Relaxed point defects in Zn2VN3 (Cmc21)

Each is one defect in a periodic cell, named by the atoms that it adds and removes. Nearby atoms may have rearranged, and its site needn't be the most stable one. Unless it was free, the lattice is the bulk crystal's, which may come from another functional.

One N vacancy (N35V12Zn24, charge +3), relaxed in r2SCAN:
71
Lattice="-9.4751 0 0 -4.7376 8.3328 0 0 0 -10.4508" pbc="T T T"
N -4.7 0.801 -8.643
N -9.454 3.519 -8.601
N -4.748 6.374 -8.626
N -10.894 6.532 -8.469
N -1.359 1.002 -8.437
N -6.226 3.769 -8.441
N -3.293 3.769 -8.419
N -8.018 6.554 -8.424
V -9.48 1.895 -7.855
V -4.753 4.646 -7.906
V -9.453 7.423 -7.889
Zn -3.11 1.863 -7.83
Zn -11.048 4.622 -7.821
Zn -7.893 4.665 -7.802
Zn -6.323 7.399 -7.809
Zn -5.932 2.002 -7.724
Zn -12.588 7.035 -7.726
N -9.537 1.961 -6.076
N -4.752 4.751 -6.051
N -9.479 7.529 -6.029
N -6.228 1.798 -5.815
N -3.301 1.778 -5.834
N -10.948 4.584 -5.813
N -8.055 4.566 -5.807
N -6.213 7.339 -5.81
N -12.78 7.37 -5.832
V -4.747 0.904 -5.279
V -9.507 3.714 -5.278
V -4.777 6.465 -5.285
Zn -7.892 0.906 -5.202
Zn -1.623 0.897 -5.188
Zn -6.347 3.72 -5.193
Zn -3.178 3.696 -5.21
Zn -11.053 6.489 -5.191
Zn -7.916 6.476 -5.196
N -4.729 0.819 -3.434
N -9.496 3.601 -3.427
N -4.769 6.375 -3.439
N -8.032 1.004 -3.183
N -1.453 1.012 -3.198
N -6.2 3.806 -3.2
N -3.306 3.784 -3.198
N -10.922 6.556 -3.194
N -8.032 6.555 -3.19
V -9.493 1.893 -2.681
Zn -6.276 1.899 -2.666
V -4.743 4.662 -2.664
Zn -12.65 7.377 -2.672
V -9.47 7.432 -2.667
Zn -3.162 1.881 -2.609
Zn -11.073 4.646 -2.61
Zn -7.91 4.652 -2.603
Zn -6.329 7.425 -2.604
N -9.484 1.96 -0.788
N -4.743 4.761 -0.791
N -9.471 7.534 -0.798
N -6.164 1.822 -0.605
N -3.286 1.782 -0.59
N -10.93 4.547 -0.577
N -8.055 4.559 -0.578
N -12.757 7.315 -0.608
N -6.191 7.342 -0.581
Zn -7.848 0.898 -0.521
V -4.73 0.909 -0.071
V -9.493 3.683 -0.067
V -4.751 6.468 -0.065
Zn -1.59 0.913 -0.033
Zn -6.333 3.714 -0.017
Zn -3.177 3.697 -0.001
Zn -11.045 6.467 -0.03
Zn -7.904 6.476 -0.006

Zn in place of one N atom (N35V12Zn25, charge +4, atomic moments summing to 0.7 μB), relaxed in r2SCAN:
72
Lattice="-9.4751 0 0 -4.7376 8.3328 0 0 0 -10.4508" pbc="T T T"
Zn -3.163 3.685 -10.423
Zn -7.92 6.495 -10.439
Zn -7.447 2.377 -9.321
N -9.316 3.448 -8.679
N -4.696 0.804 -8.616
N -4.741 6.345 -8.626
N -10.905 6.538 -8.452
N -1.407 0.955 -8.445
N -6.232 3.713 -8.434
N -3.28 3.755 -8.406
N -8.024 6.551 -8.42
V -4.744 4.628 -7.914
V -9.458 7.413 -7.867
V -9.571 1.875 -7.791
Zn -3.086 1.85 -7.806
Zn -11.057 4.647 -7.822
Zn -6.318 7.377 -7.812
Zn -7.879 4.715 -7.741
Zn -12.608 7.112 -7.739
Zn -5.791 1.987 -7.51
N -4.745 4.726 -6.066
N -9.515 1.938 -5.997
N -9.478 7.522 -6.013
N -3.313 1.76 -5.809
N -10.939 4.564 -5.84
N -8.045 4.563 -5.777
N -6.21 7.318 -5.818
N -12.771 7.355 -5.821
N -6.202 1.8 -5.659
V -9.508 3.703 -5.274
V -4.769 6.452 -5.306
Zn -7.903 0.892 -5.189
V -4.729 0.878 -5.206
Zn -1.627 0.869 -5.198
Zn -6.34 3.745 -5.156
Zn -3.165 3.682 -5.229
Zn -11.049 6.468 -5.212
Zn -7.913 6.48 -5.181
N -4.779 6.369 -3.458
N -4.734 0.816 -3.355
N -9.529 3.616 -3.428
N -1.492 0.996 -3.211
N -3.299 3.774 -3.223
N -10.901 6.548 -3.21
N -8.03 6.571 -3.175
N -8.057 0.981 -3.128
N -6.207 3.809 -3.143
V -9.551 1.899 -2.72
Zn -6.303 1.891 -2.705
Zn -7.954 4.665 -2.658
V -4.715 4.671 -2.696
Zn -12.637 7.323 -2.741
Zn -3.17 1.885 -2.592
Zn -11.093 4.659 -2.612
V -9.47 7.425 -2.638
Zn -6.324 7.42 -2.599
Zn -7.977 0.84 -0.806
N -9.591 1.991 -0.849
N -4.634 4.796 -0.823
N -9.492 7.569 -0.759
N -3.352 1.784 -0.572
N -10.968 4.591 -0.573
N -8.084 4.58 -0.61
N -12.752 7.284 -0.642
N -6.193 7.338 -0.583
N -6.301 1.862 -0.484
Zn -6.26 3.899 -0.356
V -9.541 3.705 -0.124
V -4.737 6.49 -0.062
V -4.777 0.921 -0.021
Zn -1.635 0.904 -0.017
Zn -11.052 6.497 -0.003
